Relaxed structures: P-3m1 HfS2(0001) on R-3m KErTe2(10-14)

11 cells of HfS2(0001) on 3 of KErTe2(10-14), with [5-4-10] along [20-2-1]; the film is strained by +3.5% and −2.0% in the plane and −0.2% along its normal. The learned potential PET-MAD placed the film on the substrate, for up to three pairs of terminations. DFT then relaxed up to 6 Å on each side of the interface, with the rest of the substrate held and the rest of the film rigid, and the same atoms of each slab alone.

The interface (18 Er, 44 Hf, 18 K, 88 S and 36 Te atoms), relaxed in r2SCAN+rVV10:
204
Lattice="0 9.585 0 -13.2855 0 0 0 0 53.76" pbc="T T F"
Te -8.856 1.958 6.706
Te -4.427 1.958 6.706
Te 0.001 1.958 6.706
K -11.068 8.835 6.843
K -6.639 8.835 6.843
K -2.211 8.835 6.843
Te -8.858 6.11 7.1
Te -4.43 6.11 7.1
Te -0.001 6.11 7.1
Er -11.072 3.94 7.221
Er -6.644 3.94 7.221
Er -2.215 3.94 7.221
K -8.857 1.347 10.184
K -4.428 1.347 10.184
K 0 1.347 10.184
Te -11.074 4.013 10.194
Te -6.645 4.013 10.194
Te -2.217 4.013 10.194
Er -8.86 6.192 10.206
Er -4.432 6.192 10.206
Er -0.003 6.192 10.206
Te -11.073 8.303 10.372
Te -6.645 8.303 10.372
Te -2.216 8.303 10.372
Te -8.857 6.12 13.324
Te -4.428 6.12 13.324
Te 0 6.12 13.324
K -11.071 3.447 13.499
K -6.643 3.447 13.499
K -2.214 3.447 13.499
Er -11.071 8.239 13.499
Er -6.643 8.239 13.499
Er -2.214 8.239 13.499
Te -8.857 0.774 13.674
Te -4.428 0.774 13.674
Te 0 0.774 13.674
Te -11.071 8.166 16.568
Te -6.643 8.166 16.568
Te -2.214 8.166 16.568
Er -8.857 0.7 16.743
Er -4.428 0.7 16.743
Er 0 0.7 16.743
K -8.857 5.493 16.743
K -4.428 5.493 16.743
K 0 5.493 16.743
Te -11.071 2.82 16.917
Te -6.643 2.82 16.917
Te -2.214 2.82 16.917
Te -8.858 0.625 19.846
Te -4.428 0.626 19.849
Te -0.002 0.626 19.847
Er -11.071 2.704 19.995
Er -6.641 2.703 19.995
Er -2.219 2.706 20.002
Te -8.856 4.855 20.031
Te -4.431 4.855 20.041
Te -0.002 4.859 20.021
K -11.069 7.574 20.002
K -6.641 7.574 20.02
K -2.221 7.575 20.024
Er -13.282 4.917 22.943
Er -8.851 4.884 22.96
Er -4.432 4.895 22.979
Te -11.079 2.783 23.065
Te -6.647 2.765 23.064
Te -2.205 2.794 23.081
Te -11.049 6.899 23.376
Te -6.633 6.881 23.396
Te -2.215 6.889 23.404
K -13.266 0.081 23.595
K -8.842 0.067 23.64
K -4.435 0.064 23.7
S -6.919 0.69 26.595
S -3.289 1.554 26.629
S -12.963 2.431 26.63
S -9.329 3.328 26.598
S -5.688 4.207 26.604
S -8.133 6.805 26.639
S -4.485 7.675 26.645
S -10.557 9.415 26.623
S -2.076 5.07 26.658
S -11.767 5.934 26.663
S -0.877 8.539 26.665
Hf -8.944 1.277 28.044
Hf -5.316 2.147 28.038
Hf -7.725 4.763 28.043
Hf -12.568 0.397 28.096
Hf -1.693 3.016 28.068
Hf -11.357 3.888 28.054
Hf -4.095 5.626 28.075
Hf -0.475 6.485 28.108
Hf -10.145 7.351 28.078
Hf -6.528 8.225 28.066
Hf -2.906 9.101 28.102
S -4.952 0.096 29.483
S -1.31 0.962 29.507
S -10.953 1.832 29.485
S -7.344 2.696 29.459
S -3.737 3.552 29.481
S -0.098 4.41 29.503
S -9.752 5.294 29.483
S -6.138 6.179 29.486
S -2.516 7.052 29.522
S -12.162 7.933 29.514
S -8.555 8.816 29.477
S -6.967 0.627 32.498
S -3.344 1.498 32.498
S -13.006 2.37 32.498
S -9.383 3.241 32.498
S -5.759 4.112 32.498
S -2.136 4.984 32.498
S -11.798 5.855 32.498
S -8.175 6.727 32.498
S -4.552 7.598 32.498
S -0.928 8.469 32.498
S -10.591 9.341 32.498
Hf -12.614 0.319 33.921
Hf -8.991 1.19 33.921
Hf -5.367 2.061 33.921
Hf -1.744 2.933 33.921
Hf -11.406 3.804 33.921
Hf -7.783 4.676 33.921
Hf -4.159 5.547 33.921
Hf -0.536 6.418 33.921
Hf -10.198 7.29 33.921
Hf -6.575 8.161 33.921
Hf -2.952 9.032 33.921
S -4.977 0.012 35.345
S -1.354 0.883 35.345
S -11.016 1.755 35.345
S -7.393 2.626 35.345
S -3.769 3.497 35.345
S -0.146 4.369 35.345
S -9.808 5.24 35.345
S -6.185 6.111 35.345
S -2.561 6.983 35.345
S -12.224 7.854 35.345
S -8.6 8.726 35.345
S -6.967 0.627 38.373
S -3.344 1.498 38.373
S -13.006 2.37 38.373
S -9.383 3.241 38.373
S -5.759 4.112 38.373
S -2.136 4.984 38.373
S -11.798 5.855 38.373
S -8.175 6.727 38.373
S -4.552 7.598 38.373
S -0.928 8.469 38.373
S -10.591 9.341 38.373
Hf -12.614 0.319 39.797
Hf -8.991 1.19 39.797
Hf -5.367 2.061 39.797
Hf -1.744 2.933 39.797
Hf -11.406 3.804 39.797
Hf -7.783 4.676 39.797
Hf -4.159 5.547 39.797
Hf -0.536 6.418 39.797
Hf -10.198 7.29 39.797
Hf -6.575 8.161 39.797
Hf -2.952 9.032 39.797
S -4.977 0.012 41.22
S -1.354 0.883 41.22
S -11.016 1.755 41.22
S -7.393 2.626 41.22
S -3.769 3.497 41.22
S -0.146 4.369 41.22
S -9.808 5.24 41.22
S -6.185 6.111 41.22
S -2.561 6.983 41.22
S -12.224 7.854 41.22
S -8.6 8.726 41.22
S -7.004 0.564 44.228
S -3.381 1.435 44.228
S -13.043 2.307 44.228
S -9.42 3.178 44.228
S -5.797 4.049 44.228
S -2.173 4.921 44.228
S -11.835 5.792 44.228
S -8.212 6.663 44.228
S -4.589 7.535 44.228
S -0.966 8.406 44.228
S -10.628 9.277 44.228
Hf -12.655 0.246 45.65
Hf -9.031 1.117 45.65
Hf -5.408 1.988 45.65
Hf -1.785 2.86 45.65
Hf -11.447 3.731 45.65
Hf -7.824 4.603 45.65
Hf -4.2 5.474 45.65
Hf -0.577 6.345 45.65
Hf -10.239 7.217 45.65
Hf -6.616 8.088 45.65
Hf -2.993 8.959 45.65
S -1.394 0.811 47.074
S -11.056 1.682 47.074
S -7.433 2.554 47.074
S -3.81 3.425 47.074
S -0.186 4.296 47.074
S -9.849 5.168 47.074
S -6.225 6.039 47.074
S -2.602 6.91 47.074
S -12.264 7.782 47.074
S -8.641 8.653 47.074
S -5.018 9.525 47.074

The strained slab of P-3m1 HfS2(0001) alone (44 Hf and 88 S atoms), relaxed in r2SCAN+rVV10:
132
Lattice="0 9.585 0 -13.2855 0 0 0 0 33.6" pbc="T T F"
S -6.912 0.716 6.594
S -3.291 1.587 6.593
S -12.95 2.459 6.59
S -9.329 3.329 6.592
S -5.705 4.201 6.594
S -2.082 5.073 6.592
S -11.744 5.945 6.593
S -8.119 6.815 6.591
S -4.495 7.689 6.595
S -0.875 8.558 6.593
S -10.536 9.43 6.591
Hf -12.562 0.401 8.012
Hf -8.939 1.273 8.016
Hf -5.316 2.145 8.017
Hf -1.692 3.016 8.011
Hf -11.354 3.887 8.014
Hf -7.732 4.758 8.015
Hf -4.108 5.63 8.015
Hf -0.483 6.501 8.016
Hf -10.145 7.373 8.014
Hf -6.522 8.243 8.014
Hf -2.9 9.116 8.019
S -4.927 0.091 9.437
S -1.303 0.964 9.435
S -10.966 1.835 9.435
S -7.342 2.705 9.437
S -3.717 3.578 9.435
S -0.096 4.447 9.435
S -9.759 5.319 9.437
S -6.135 6.19 9.436
S -2.51 7.062 9.436
S -12.172 7.934 9.435
S -8.55 8.805 9.436
S -6.966 0.629 12.434
S -3.343 1.501 12.434
S -13.005 2.372 12.434
S -9.382 3.244 12.434
S -5.759 4.115 12.434
S -2.135 4.986 12.434
S -11.797 5.858 12.434
S -8.174 6.729 12.434
S -4.551 7.601 12.434
S -0.927 8.472 12.434
S -10.59 9.343 12.434
Hf -12.613 0.321 13.857
Hf -8.99 1.192 13.857
Hf -5.366 2.064 13.857
Hf -1.743 2.935 13.857
Hf -11.405 3.807 13.857
Hf -7.782 4.678 13.857
Hf -4.159 5.549 13.857
Hf -0.535 6.421 13.857
Hf -10.197 7.292 13.857
Hf -6.574 8.164 13.857
Hf -2.951 9.035 13.857
S -4.976 0.014 15.281
S -1.353 0.886 15.281
S -11.015 1.757 15.281
S -7.392 2.628 15.281
S -3.768 3.5 15.281
S -0.145 4.371 15.281
S -9.807 5.243 15.281
S -6.184 6.114 15.281
S -2.561 6.985 15.281
S -12.223 7.857 15.281
S -8.6 8.728 15.281
S -6.966 0.629 18.309
S -3.343 1.501 18.309
S -13.005 2.372 18.309
S -9.382 3.244 18.309
S -5.759 4.115 18.309
S -2.135 4.986 18.309
S -11.797 5.858 18.309
S -8.174 6.729 18.309
S -4.551 7.601 18.309
S -0.927 8.472 18.309
S -10.59 9.343 18.309
Hf -12.613 0.321 19.733
Hf -8.99 1.192 19.733
Hf -5.366 2.064 19.733
Hf -1.743 2.935 19.733
Hf -11.405 3.807 19.733
Hf -7.782 4.678 19.733
Hf -4.159 5.549 19.733
Hf -0.535 6.421 19.733
Hf -10.197 7.292 19.733
Hf -6.574 8.164 19.733
Hf -2.951 9.035 19.733
S -4.976 0.014 21.156
S -1.353 0.886 21.156
S -11.015 1.757 21.156
S -7.392 2.628 21.156
S -3.768 3.5 21.156
S -0.145 4.371 21.156
S -9.807 5.243 21.156
S -6.184 6.114 21.156
S -2.561 6.985 21.156
S -12.223 7.857 21.156
S -8.6 8.728 21.156
S -7.004 0.566 24.164
S -3.38 1.438 24.164
S -13.042 2.309 24.164
S -9.419 3.18 24.164
S -5.796 4.052 24.164
S -2.172 4.923 24.164
S -11.835 5.795 24.164
S -8.211 6.666 24.164
S -4.588 7.537 24.164
S -0.965 8.409 24.164
S -10.627 9.28 24.164
Hf -12.654 0.248 25.586
Hf -9.031 1.119 25.586
Hf -5.407 1.991 25.586
Hf -1.784 2.862 25.586
Hf -11.446 3.734 25.586
Hf -7.823 4.605 25.586
Hf -4.2 5.476 25.586
Hf -0.576 6.348 25.586
Hf -10.238 7.219 25.586
Hf -6.615 8.09 25.586
Hf -2.992 8.962 25.586
S -1.393 0.813 27.01
S -11.056 1.685 27.01
S -7.432 2.556 27.01
S -3.809 3.427 27.01
S -0.186 4.299 27.01
S -9.848 5.17 27.01
S -6.225 6.042 27.01
S -2.601 6.913 27.01
S -12.263 7.784 27.01
S -8.64 8.656 27.01
S -5.017 9.527 27.01
